Relaxed structures from a DFT study of interstitial H in amorphous In-Ga-Zn oxide (In:Ga:Zn = 10:1:1)

They can include metastable forms and reference structures, such as a clean host or a free molecule. Learned potentials proposed many of the starting structures, and made any amorphous part.

A periodic cell (Ga6HIn60O105Zn6, charge +1), relaxed in HSE06:
178
Lattice="13.3499 0 0 0 13.3499 0 0 0 13.3499" pbc="T T T"
O 7.336 3.642 0.118
O 11.022 8.438 0.053
O 3.577 3.48 0.182
In 10.36 12.8 0.3
O 9.433 5.886 0.407
O 11.636 11.044 0.355
Zn 0.542 0.476 0.639
In 7.574 1.514 0.638
O 0.354 4.029 0.681
O 6.245 9.795 0.729
In 4.003 1.47 0.983
In 12.143 2.666 1.032
In 2.205 4.983 0.999
O 0.772 9.115 1.002
O 3.981 12.572 1.11
O 1.373 12.169 1.259
O 5.671 5.406 1.449
In 12.771 7.463 1.389
Zn 13.305 10.894 1.525
O 4.17 7.909 1.69
In 10.405 9.53 1.716
O 8.697 10.511 1.725
In 5.691 11.649 1.765
O 7.187 13.133 1.865
Ga 9.623 6.187 2.178
O 1.217 6.662 2.227
In 2.344 8.566 2.249
O 13.19 1.32 2.314
O 5.432 2.389 2.272
O 10.22 13.09 2.316
In 6.931 4.138 2.369
In 7.294 9.009 2.488
O 7.991 2.309 2.636
O 10.995 3.373 2.562
O 11.457 6.223 2.602
O 9.132 7.923 2.556
O 2.871 1.523 2.766
O 3.199 4.921 2.905
In 4.798 6.431 3.047
O 11.971 8.948 2.954
In 2.784 12.45 2.98
In 8.623 12.021 3.158
O 8.608 5.158 3.336
O 2.905 10.315 3.315
O 12.796 11.729 3.312
In 11.857 0.22 3.517
O 6.674 10.746 3.464
In 6.437 0.997 3.562
O 6.493 7.469 3.623
O 4.889 12.783 3.642
In 4.055 3.147 3.716
O 0.681 3.911 3.714
In 9.578 2.706 3.888
In 12.134 4.587 3.862
In 1.213 1.931 3.956
O 5.638 4.622 4.114
In 1.697 5.791 4.159
O 3.042 7.653 4.177
Zn 11.624 7.419 4.269
O 9.837 10.832 4.493
In 11.856 10.488 4.589
O 10.387 0.989 4.817
In 8.08 6.77 4.824
O 7.676 13.045 4.787
Ga 3.314 9.35 4.863
O 2.129 13.186 4.86
O 13.059 6.188 4.998
O 13.038 1.131 5.135
O 5.38 1.99 5.091
In 5.91 11.738 5.208
O 2.767 2.507 5.41
O 10.942 3.746 5.384
O 8.198 2.834 5.48
O 10.112 6.765 5.494
Zn 3.835 0.8 5.698
O 7.896 8.661 5.718
In 6.358 3.678 5.844
O 12.028 8.739 5.789
O 4.748 10.014 5.82
O 2.214 5.308 6.1
O 2.184 9.982 6.173
In 9.093 0.42 6.314
In 8.974 10.376 6.318
In 0.678 12.923 6.329
H 4.329 5.312 6.418
O 7.437 5.461 6.446
O 12.769 11.268 6.389
In 11.918 2.198 6.643
O 4.655 12.688 6.615
In 9.326 4.077 6.704
In 0.397 9.339 6.825
Ga 10.799 7.746 6.877
In 6.254 8.941 6.9
O 4.77 4.645 6.984
In 0.349 5.715 6.998
O 7.021 10.949 6.986
In 2.836 3.59 7.194
O 4.744 7.546 7.153
O 9.98 11.992 7.247
In 3.527 11.109 7.422
O 9.965 2.124 7.521
O 13.176 3.719 7.47
O 7.652 0.423 7.728
O 12.796 0.607 7.716
O 1.136 7.569 7.708
O 9.969 9.126 7.756
In 6.005 6.117 8.026
O 11.935 6.795 7.993
O 1.914 12.36 8.056
O 3.951 2.017 8.156
In 11.576 11.418 8.429
O 9.479 5.038 8.45
O 7.173 3.218 8.635
In 3.05 7.765 8.552
In 6.604 12.301 8.64
O 7.148 8.198 8.728
O 13.05 9.798 8.709
O 2.128 4.664 8.815
O 2.937 9.807 9.106
In 3.136 0.297 9.201
In 8.555 1.572 9.201
O 4.634 11.931 9.19
Ga 13.193 0.691 9.516
In 0.457 3.552 9.5
In 8.875 9.308 9.536
In 5.406 2.559 9.582
In 10.879 5.877 9.633
Ga 8.239 4.467 9.721
O 4.408 6.7 9.683
In 13.138 7.854 9.687
O 1.507 1.518 9.807
O 6.822 5.572 9.811
In 1.109 10.915 9.94
O 12.852 12.292 9.919
O 7.768 11.092 9.955
O 6.654 0.787 10.148
O 10.005 0.423 10.165
O 12.329 2.179 10.166
O 12.692 5.253 10.242
O 10.555 10.583 10.225
O 1.69 7.283 10.348
In 6.4 7.454 10.616
O 11.126 7.795 10.568
O 8.971 3.055 10.741
In 2.959 5.502 10.698
Zn 9.314 12.122 10.684
O 4.136 1.132 10.831
In 4.14 10.592 10.881
O 4.482 3.885 11
O 9.33 5.612 11.072
O 2.494 11.923 11.128
O 5.677 9.261 11.33
O 0.214 9.461 11.294
O 1.461 4.017 11.368
In 10.825 1.781 11.52
O 8.306 8.591 11.458
Ga 5.619 0.245 11.584
In 2.743 2.457 11.731
In 11.632 9.88 11.902
O 5.569 11.846 12.014
In 9.729 7.303 12.243
In 7.242 10.505 12.19
In 13.035 4.867 12.26
O 5.835 6.623 12.398
In 1.57 8.084 12.362
O 3.197 9.37 12.465
O 8.939 11.709 12.523
In 9.171 4.131 12.638
O 11.242 3.627 12.657
O 2.821 6.26 12.767
O 13.247 6.819 12.841
In 5.348 4.637 12.906
Zn 2.604 12.284 13.033
O 2.239 0.99 13.107
O 5.742 1.268 13.073
O 9.419 1.336 13.123
O 12.078 0.838 13.152
In 4.84 8.277 13.165

A periodic cell (Ga6HIn60O105Zn6, charge +1), relaxed in r2SCAN:
178
Lattice="13.3499 0 0 0 13.3499 0 0 0 13.3499" pbc="T T T"
O 11.018 8.495 0.045
O 7.334 3.67 0.122
O 3.572 3.526 0.177
In 10.368 12.844 0.266
O 9.466 5.923 0.361
O 11.655 11.098 0.384
Zn 0.552 0.504 0.642
In 7.569 1.549 0.635
O 0.273 4.123 0.737
O 6.223 9.809 0.687
In 4.008 1.505 0.977
In 12.109 2.658 0.964
In 2.191 5.003 1.03
O 0.783 9.151 0.989
O 3.983 12.611 1.085
O 1.395 12.206 1.259
In 12.776 7.498 1.372
O 5.683 5.416 1.471
Zn 13.338 10.931 1.505
O 8.691 10.512 1.633
O 4.198 7.931 1.689
In 10.421 9.566 1.736
In 5.691 11.66 1.72
O 7.194 13.151 1.822
Ga 9.64 6.198 2.132
O 1.22 6.679 2.234
In 2.366 8.598 2.243
O 13.188 1.363 2.307
O 5.435 2.413 2.3
O 10.217 13.13 2.29
In 6.917 4.143 2.445
In 7.282 9.012 2.412
O 10.948 3.437 2.454
O 11.463 6.252 2.592
O 9.144 7.921 2.63
O 7.995 2.307 2.665
O 2.907 1.482 2.78
O 3.24 4.923 2.93
O 11.999 8.942 2.949
In 2.832 12.491 3.02
In 4.792 6.435 3.077
In 8.617 12.023 3.102
O 8.627 5.186 3.295
O 12.829 11.736 3.287
O 2.889 10.328 3.361
O 6.727 10.746 3.43
In 11.871 0.221 3.492
In 6.432 0.984 3.575
O 6.463 7.519 3.603
O 4.94 12.739 3.603
O 0.802 3.9 3.679
In 12.252 4.559 3.686
In 4.115 3.159 3.808
In 9.605 2.761 3.87
In 1.272 1.902 3.982
In 1.748 5.816 4.191
O 3.059 7.647 4.174
O 5.695 4.633 4.26
Zn 11.668 7.379 4.261
O 9.841 10.821 4.418
In 11.863 10.474 4.545
In 8.085 6.806 4.705
O 10.415 1.028 4.8
O 7.716 13.049 4.763
Ga 3.315 9.331 4.898
O 13.059 6.164 4.956
O 2.242 13.186 4.955
O 13.096 1.054 5.138
O 5.466 1.968 5.178
In 5.941 11.696 5.186
O 11.176 3.669 5.262
O 2.808 2.543 5.41
O 8.31 3.276 5.462
O 10.021 6.487 5.636
O 7.944 8.637 5.697
O 11.907 8.675 5.755
O 4.772 9.99 5.816
Zn 3.938 0.919 6.045
In 6.398 3.646 6.087
O 2.166 5.37 6.162
O 2.183 9.898 6.244
In 9.149 0.381 6.282
In 8.995 10.368 6.275
O 12.768 11.225 6.328
In 0.733 12.852 6.327
In 11.977 2.098 6.625
In 9.724 4.229 6.615
O 7.121 5.862 6.556
O 4.78 12.642 6.676
In 0.316 9.319 6.813
Ga 10.698 7.689 6.877
In 6.279 8.856 6.912
In 0.26 5.694 6.987
O 7.055 10.914 6.957
In 2.846 3.659 7.175
H 7.825 5.989 7.222
O 4.567 7.671 7.215
O 10.005 11.994 7.198
In 3.55 11.08 7.441
O 10.017 2.186 7.459
O 13.155 3.675 7.474
O 4.887 4.133 7.474
O 7.644 0.464 7.619
O 12.726 0.435 7.748
O 9.969 9.125 7.732
O 0.99 7.563 7.752
O 3.773 1.76 8.022
O 11.845 6.72 7.963
In 5.407 6.005 8.11
O 1.873 12.275 8.085
O 9.302 5.226 8.322
In 11.599 11.527 8.432
O 7.19 3.204 8.501
In 6.546 12.344 8.537
In 2.894 7.843 8.6
O 12.991 9.834 8.703
O 7.184 8.311 8.755
O 2.125 4.664 8.856
In 8.53 1.611 9.116
O 2.871 9.845 9.181
O 4.615 11.9 9.213
In 3.042 0.195 9.327
In 5.276 2.622 9.331
In 0.434 3.571 9.514
In 8.871 9.393 9.511
Ga 13.154 0.693 9.553
Ga 8.114 4.5 9.606
In 10.772 5.876 9.626
O 6.69 5.593 9.694
In 13.046 7.869 9.701
O 4.278 6.792 9.767
O 1.454 1.525 9.861
In 1.08 10.923 9.947
O 7.73 11.177 9.931
O 6.615 0.835 10.027
O 12.825 12.313 10.041
O 9.998 0.459 10.071
O 12.261 2.212 10.084
O 12.614 5.277 10.226
O 10.531 10.657 10.19
O 1.603 7.301 10.376
O 11.043 7.823 10.52
O 8.956 3.135 10.634
In 6.467 7.477 10.576
Zn 9.263 12.197 10.634
O 4.138 1.192 10.785
In 2.89 5.527 10.758
O 4.426 3.907 10.933
In 4.143 10.622 10.911
O 9.176 5.696 11.014
O 2.486 12.006 11.113
O 5.66 9.258 11.328
O 0.163 9.499 11.305
O 1.397 4.043 11.415
Ga 5.64 0.326 11.52
In 10.778 1.823 11.457
O 8.295 8.668 11.461
In 2.75 2.497 11.709
In 11.584 9.998 11.902
O 5.581 11.923 12.014
In 9.716 7.368 12.22
In 7.236 10.544 12.163
In 12.976 4.916 12.265
O 5.88 6.61 12.362
In 1.537 8.155 12.37
O 3.18 9.435 12.49
O 8.984 11.729 12.476
O 11.2 3.66 12.593
In 9.121 4.183 12.566
O 2.819 6.332 12.805
O 13.206 6.875 12.806
In 5.367 4.635 12.899
O 5.737 1.343 13.031
Zn 2.612 12.332 13.027
O 12.092 0.857 13.098
O 2.231 1.038 13.103
O 9.409 1.38 13.073
In 4.812 8.242 13.123

A periodic cell (Ga6HIn60O105Zn6, charge +1), relaxed in HSE06:
178
Lattice="13.3499 0 0 0 13.3499 0 0 0 13.3499" pbc="T T T"
O 11.003 8.5 0.018
O 3.58 3.515 0.148
O 7.34 3.672 0.103
O 9.454 5.929 0.344
In 10.351 12.836 0.291
O 11.649 11.096 0.372
In 7.57 1.556 0.645
Zn 0.552 0.504 0.653
O 0.309 4.09 0.711
O 6.229 9.832 0.69
In 4.01 1.508 0.969
In 12.129 2.673 1.008
In 2.199 4.989 1.009
O 0.779 9.13 1.005
O 3.987 12.608 1.088
O 1.39 12.196 1.254
O 5.66 5.401 1.446
In 12.784 7.477 1.399
Zn 13.328 10.925 1.52
O 4.171 7.914 1.654
In 10.417 9.556 1.707
O 8.708 10.525 1.694
In 5.7 11.683 1.736
O 7.201 13.163 1.845
Ga 9.636 6.201 2.118
O 1.225 6.67 2.239
In 2.36 8.581 2.248
O 13.186 1.348 2.313
O 5.442 2.409 2.284
O 10.209 13.121 2.304
In 6.913 4.155 2.41
In 7.283 9.039 2.41
O 10.978 3.396 2.528
O 11.459 6.225 2.569
O 9.127 7.927 2.573
O 7.985 2.333 2.666
O 2.904 1.543 2.755
O 3.217 4.919 2.911
O 11.962 8.937 2.945
In 4.787 6.441 3.041
In 2.827 12.472 2.995
In 8.621 12.033 3.139
O 8.605 5.204 3.282
O 2.9 10.314 3.341
O 12.765 11.732 3.288
O 6.708 10.758 3.43
In 11.85 0.235 3.499
In 6.429 0.99 3.568
O 6.476 7.513 3.551
O 4.929 12.751 3.592
O 0.746 3.878 3.743
In 4.087 3.149 3.757
In 12.204 4.566 3.771
In 9.579 2.755 3.89
In 1.268 1.878 3.983
O 5.656 4.651 4.193
In 1.726 5.791 4.173
O 3.07 7.643 4.162
Zn 11.607 7.395 4.255
O 9.836 10.854 4.484
In 11.849 10.482 4.57
In 8.107 6.872 4.68
O 10.358 1.014 4.795
O 7.69 13.05 4.781
O 2.1 13.206 4.824
O 13.045 6.179 4.948
Ga 3.329 9.33 4.879
O 13.043 1.088 5.121
O 5.469 2.011 5.134
In 5.92 11.707 5.18
O 11.081 3.695 5.335
O 2.826 2.538 5.425
O 8.255 3.186 5.49
O 10.074 6.738 5.488
O 7.881 8.678 5.693
O 12.003 8.723 5.766
O 4.771 9.994 5.816
In 6.354 3.729 5.975
Zn 4.015 1.002 6.091
O 2.141 5.362 6.143
O 2.198 9.927 6.211
In 9.147 0.344 6.311
In 8.958 10.373 6.297
In 0.721 12.88 6.311
O 12.771 11.254 6.36
O 7.166 5.858 6.509
In 12.014 2.136 6.626
O 4.71 12.652 6.61
In 9.621 3.973 6.762
In 0.367 9.345 6.814
Ga 10.756 7.755 6.853
In 6.259 8.883 6.932
In 0.252 5.72 6.965
O 7.026 10.94 6.971
In 2.891 3.696 7.158
H 7.869 5.944 7.175
O 4.586 7.673 7.242
O 10.001 11.971 7.238
O 4.931 4.171 7.433
In 3.544 11.095 7.421
O 10.054 2.058 7.513
O 13.08 3.749 7.507
O 7.673 0.435 7.68
O 12.846 0.558 7.723
O 1.019 7.569 7.738
O 9.966 9.145 7.735
O 3.829 1.797 8.047
O 11.855 6.756 7.956
In 5.442 6.019 8.117
O 1.9 12.305 8.056
O 9.323 5.195 8.312
In 11.59 11.43 8.426
O 7.222 3.196 8.602
In 2.901 7.839 8.612
In 6.577 12.322 8.584
O 13.02 9.812 8.701
O 7.168 8.351 8.767
O 2.138 4.612 8.851
In 8.512 1.573 9.207
O 2.87 9.848 9.159
O 4.627 11.894 9.178
In 3.062 0.211 9.303
In 5.305 2.619 9.362
Ga 13.179 0.692 9.538
In 0.428 3.562 9.506
In 8.87 9.387 9.519
In 10.798 5.874 9.596
Ga 8.141 4.512 9.652
O 6.743 5.647 9.672
O 4.263 6.756 9.748
In 13.056 7.874 9.688
O 1.479 1.514 9.871
In 1.09 10.921 9.945
O 7.758 11.169 9.952
O 12.833 12.297 9.952
O 6.607 0.819 10.058
O 12.293 2.186 10.131
O 9.986 0.46 10.155
O 12.598 5.234 10.241
O 10.55 10.618 10.214
O 1.588 7.283 10.367
O 11.072 7.791 10.512
In 6.472 7.495 10.585
O 8.991 3.136 10.668
In 2.885 5.503 10.741
Zn 9.305 12.164 10.678
O 4.133 1.185 10.792
O 4.452 3.903 10.927
In 4.14 10.616 10.887
O 9.217 5.681 10.999
O 2.493 11.986 11.103
O 5.666 9.271 11.327
O 0.173 9.498 11.3
O 1.401 4.029 11.395
Ga 5.622 0.317 11.537
In 10.808 1.817 11.505
O 8.298 8.643 11.45
In 2.736 2.481 11.7
In 11.611 9.981 11.919
O 5.569 11.908 11.982
In 9.732 7.356 12.198
In 7.229 10.55 12.159
In 12.988 4.903 12.267
O 5.839 6.623 12.345
In 1.528 8.121 12.365
O 3.176 9.388 12.436
O 8.973 11.701 12.511
O 11.208 3.654 12.642
In 9.139 4.182 12.574
O 2.778 6.294 12.778
O 13.199 6.856 12.835
In 5.36 4.641 12.879
Zn 2.611 12.339 13.023
O 12.074 0.867 13.137
O 2.236 1.032 13.102
O 5.747 1.311 13.052
O 9.396 1.352 13.089
In 4.818 8.268 13.117

A periodic cell (Ga6HIn60O105Zn6, charge -1), relaxed in r2SCAN:
178
Lattice="13.3499 0 0 0 13.3499 0 0 0 13.3499" pbc="T T T"
O 7.366 3.59 0.064
O 3.639 3.505 0.16
O 11.597 10.839 0.17
In 10.403 12.72 0.261
Zn 0.609 0.45 0.596
In 7.647 1.436 0.592
O 9.578 5.647 0.616
O 7.388 7.573 0.646
O 6.172 9.935 0.681
O 0.335 4.138 0.786
In 4.04 1.456 0.921
H 6.95 6.714 0.878
In 12.216 2.63 1.03
In 2.25 4.959 1.034
O 0.792 9.085 1.027
O 1.403 12.119 1.127
O 3.973 12.599 1.061
In 10.441 9.188 1.274
O 5.869 5.475 1.41
Zn 13.3 10.871 1.36
In 12.86 7.357 1.555
O 4.217 7.838 1.663
O 8.858 10.286 1.798
In 5.685 11.645 1.757
O 7.231 13.085 1.818
O 5.466 2.388 2.23
In 2.423 8.582 2.225
O 13.255 1.272 2.312
O 1.309 6.643 2.279
O 10.188 13.093 2.254
In 6.967 4.059 2.373
Ga 9.692 6 2.371
In 7.358 8.886 2.395
O 8.044 2.241 2.606
O 11.09 3.269 2.608
O 2.902 1.534 2.701
O 11.535 6.088 2.721
O 11.895 8.832 2.842
O 3.277 4.914 2.906
In 2.806 12.455 2.947
O 9.207 7.65 3.042
O 12.674 11.714 3.034
In 4.856 6.404 3.082
In 8.649 11.912 3.111
O 2.941 10.309 3.335
O 6.754 10.688 3.42
In 11.816 0.219 3.503
In 6.462 0.957 3.51
O 8.663 4.916 3.47
O 4.925 12.733 3.548
In 4.087 3.1 3.714
O 6.443 7.525 3.733
O 0.836 3.861 3.766
In 9.568 2.791 3.924
In 12.267 4.462 3.909
In 1.272 1.831 4.001
O 5.674 4.586 4.113
In 1.769 5.8 4.206
O 3.096 7.632 4.155
Zn 11.502 7.326 4.312
In 11.821 10.401 4.338
O 9.88 10.991 4.567
O 7.673 13.04 4.744
O 2.008 13.199 4.739
O 10.367 1.027 4.804
In 8.111 6.84 4.821
Ga 3.351 9.305 4.883
O 13.069 6.176 4.999
O 5.467 1.979 5.078
O 13.008 1.145 5.206
In 5.939 11.714 5.151
O 2.839 2.552 5.414
O 11.012 3.739 5.428
O 8.268 2.887 5.612
O 10.064 6.481 5.748
O 8.022 8.716 5.744
O 11.857 8.685 5.73
O 4.79 10.016 5.79
In 6.384 3.698 5.899
O 12.869 11.217 5.975
Zn 4.019 1.042 6.08
O 2.188 5.443 6.183
O 2.222 9.827 6.242
In 8.952 0.6 6.266
In 0.652 12.888 6.301
In 9.067 10.471 6.377
O 7.414 5.523 6.45
O 4.62 12.664 6.511
In 11.876 2.169 6.713
In 9.417 4.391 6.671
In 0.265 9.427 6.759
Ga 10.727 7.723 6.944
In 6.314 8.929 6.861
In 0.247 5.742 7.01
O 4.71 7.587 7.036
O 7.052 10.973 6.958
In 2.911 3.761 7.149
O 9.87 12.207 7.299
O 5.002 4.235 7.446
In 3.538 11.094 7.377
O 13.177 3.707 7.495
O 9.964 2.171 7.58
O 7.484 0.566 7.698
O 1.023 7.629 7.681
O 12.695 0.447 7.837
O 9.942 9.128 7.786
O 3.826 1.877 7.978
In 5.876 6.102 7.965
O 1.888 12.359 8.033
O 11.878 6.797 8.072
In 2.999 7.792 8.4
O 9.498 5.108 8.583
In 6.676 12.277 8.622
O 7.122 8.148 8.687
O 13.023 9.946 8.663
In 11.28 12.161 8.792
O 7.23 3.132 8.867
O 2.149 4.706 8.854
O 2.941 9.816 9.084
O 4.673 11.914 9.116
In 3.22 0.22 9.247
In 8.606 1.571 9.203
In 5.216 2.933 9.26
In 0.428 3.704 9.539
Ga 0.03 0.746 9.589
O 4.35 6.731 9.559
In 13.15 7.968 9.582
In 8.896 9.295 9.555
Ga 8.239 4.479 9.796
O 6.755 5.519 9.799
In 1.093 10.985 9.835
O 1.665 1.554 9.86
In 10.772 6.084 9.868
O 7.675 10.971 9.956
O 10.156 0.32 10.062
O 12.417 2.209 10.133
O 10.391 10.818 10.213
O 12.908 12.429 10.175
O 12.617 5.35 10.325
O 1.664 7.357 10.345
O 7.247 0.301 10.395
O 11.146 8.072 10.52
O 4.46 1.264 10.605
In 6.345 7.419 10.559
O 9.173 3.081 10.743
In 2.946 5.632 10.754
In 4.108 10.573 10.831
Zn 8.925 12.333 10.788
O 4.359 3.945 10.932
O 2.536 12.035 11.003
O 9.207 5.747 11.28
O 5.603 9.209 11.304
O 0.246 9.566 11.263
O 1.427 4.055 11.417
O 8.197 8.586 11.404
Ga 5.777 0.256 11.499
In 10.928 1.754 11.481
In 2.812 2.492 11.618
In 11.585 9.898 11.611
O 5.475 11.865 11.944
O 5.424 6.52 12.205
In 7.15 10.489 12.155
In 13.05 4.99 12.339
In 1.481 8.182 12.379
O 3.168 9.449 12.514
O 8.795 11.771 12.61
O 11.354 3.58 12.655
In 9.272 4.061 12.664
O 2.545 6.312 12.801
In 9.203 7.369 12.772
In 5.418 4.556 12.88
O 12.97 6.996 12.886
Zn 2.675 12.263 12.945
O 2.299 1.014 13
O 5.792 1.263 13.02
O 9.494 1.31 13.043
O 12.14 0.769 13.13
In 4.887 8.326 13.166

A periodic cell (Ga6HIn60O105Zn6, charge -1), relaxed in HSE06:
178
Lattice="13.3499 0 0 0 13.3499 0 0 0 13.3499" pbc="T T T"
O 7.373 3.591 0.055
O 11.594 10.835 0.141
O 3.653 3.508 0.152
In 10.387 12.704 0.266
Zn 0.604 0.464 0.617
In 7.649 1.45 0.606
O 9.573 5.67 0.607
O 7.419 7.593 0.644
O 6.154 9.944 0.681
O 0.35 4.106 0.767
In 4.043 1.462 0.934
H 6.976 6.741 0.861
In 2.249 4.955 1.018
O 0.802 9.07 1.037
In 12.202 2.639 1.058
O 1.398 12.128 1.128
O 3.974 12.602 1.079
In 10.449 9.216 1.247
O 5.881 5.468 1.403
Zn 13.303 10.869 1.359
In 12.863 7.352 1.564
O 4.175 7.806 1.622
O 8.876 10.283 1.831
In 5.697 11.664 1.757
O 7.235 13.098 1.831
O 5.468 2.385 2.241
In 2.417 8.567 2.24
O 10.181 13.074 2.249
O 13.241 1.282 2.328
O 1.3 6.631 2.287
In 6.962 4.06 2.376
Ga 9.686 6.009 2.366
In 7.359 8.907 2.374
O 8.036 2.255 2.626
O 11.088 3.258 2.645
O 2.902 1.559 2.705
O 11.531 6.082 2.725
O 11.883 8.833 2.825
O 3.269 4.906 2.889
In 4.849 6.403 3.044
O 12.622 11.713 3.018
In 2.814 12.44 2.951
O 9.196 7.645 3.057
In 8.653 11.915 3.126
O 2.938 10.293 3.338
O 6.756 10.703 3.407
In 11.802 0.228 3.495
In 6.465 0.954 3.515
O 8.654 4.924 3.454
O 4.93 12.735 3.551
In 4.087 3.099 3.711
O 6.423 7.543 3.678
O 0.816 3.845 3.791
In 12.257 4.457 3.929
In 1.269 1.821 4.01
In 9.552 2.8 3.956
O 5.658 4.599 4.094
O 3.101 7.624 4.147
In 1.766 5.776 4.194
Zn 11.508 7.332 4.303
In 11.814 10.404 4.337
O 9.879 10.988 4.588
O 1.933 13.18 4.683
O 10.33 1.018 4.771
In 8.077 6.899 4.791
O 7.671 13.04 4.752
Ga 3.367 9.294 4.883
O 13.068 6.164 5.003
O 5.508 2.013 5.074
In 5.945 11.71 5.145
O 12.986 1.154 5.222
O 2.865 2.538 5.419
O 11.007 3.755 5.456
O 8.302 3.007 5.663
O 10.045 6.532 5.748
O 7.974 8.74 5.738
O 11.879 8.685 5.729
O 4.799 10.02 5.785
In 6.398 3.751 5.872
O 12.925 11.186 5.934
Zn 4.104 1.077 6.118
O 2.179 5.403 6.16
In 8.994 0.53 6.288
O 2.252 9.805 6.253
In 0.632 12.89 6.295
O 7.379 5.607 6.424
In 9.054 10.451 6.379
O 4.61 12.656 6.479
In 9.414 4.562 6.597
In 11.866 2.18 6.735
In 0.298 9.414 6.746
In 6.3 8.951 6.887
In 0.263 5.726 7.002
Ga 10.762 7.743 6.951
O 7.052 10.983 6.963
In 2.934 3.756 7.141
O 4.703 7.612 7.068
O 9.893 12.157 7.299
O 5.021 4.233 7.437
In 3.532 11.109 7.367
O 13.14 3.72 7.52
O 9.993 1.984 7.59
O 7.506 0.542 7.704
O 1.046 7.603 7.667
O 12.707 0.446 7.847
O 9.906 9.101 7.785
O 3.847 1.88 7.998
In 5.84 6.11 7.962
O 1.899 12.373 8.015
O 11.89 6.79 8.069
In 3 7.813 8.421
O 9.536 5.057 8.567
In 6.671 12.282 8.626
O 7.099 8.212 8.705
O 13.092 9.904 8.652
O 2.142 4.652 8.844
In 11.232 12.231 8.836
O 7.213 3.116 8.932
O 2.958 9.827 9.084
O 4.669 11.929 9.101
In 8.607 1.569 9.2
In 3.223 0.219 9.254
In 5.209 2.931 9.275
In 0.41 3.684 9.544
In 8.864 9.332 9.546
Ga 0.042 0.73 9.594
O 4.329 6.714 9.562
In 13.165 7.969 9.566
O 6.802 5.569 9.743
Ga 8.25 4.477 9.775
In 1.098 10.977 9.841
O 1.674 1.531 9.872
In 10.783 6.08 9.855
O 7.665 10.995 9.962
O 10.138 0.321 10.108
O 12.431 2.176 10.175
O 10.395 10.805 10.199
O 12.908 12.41 10.158
O 12.582 5.286 10.347
O 1.646 7.337 10.339
O 7.237 0.31 10.4
O 11.211 8.045 10.524
O 4.452 1.266 10.618
In 6.355 7.43 10.554
O 9.188 3.094 10.746
In 2.919 5.607 10.73
In 4.109 10.575 10.826
Zn 8.884 12.357 10.829
O 4.361 3.951 10.93
O 2.537 12.022 11.001
O 9.223 5.768 11.263
O 5.603 9.211 11.304
O 0.255 9.566 11.27
O 1.425 4.039 11.406
O 8.204 8.588 11.386
Ga 5.774 0.26 11.508
In 10.92 1.763 11.512
In 2.815 2.493 11.623
In 11.596 9.894 11.582
O 5.471 11.863 11.927
O 5.473 6.531 12.209
In 7.136 10.481 12.156
In 13.043 4.966 12.344
In 1.476 8.159 12.374
O 3.164 9.41 12.472
In 9.261 4.103 12.646
O 8.796 11.715 12.622
O 11.326 3.575 12.694
O 2.547 6.286 12.777
In 9.218 7.391 12.762
In 5.415 4.574 12.883
O 12.997 6.959 12.914
Zn 2.671 12.291 12.949
O 2.31 1.027 13.011
O 5.798 1.24 13.043
O 9.46 1.242 13.019
In 4.871 8.326 13.149
O 12.121 0.787 13.161
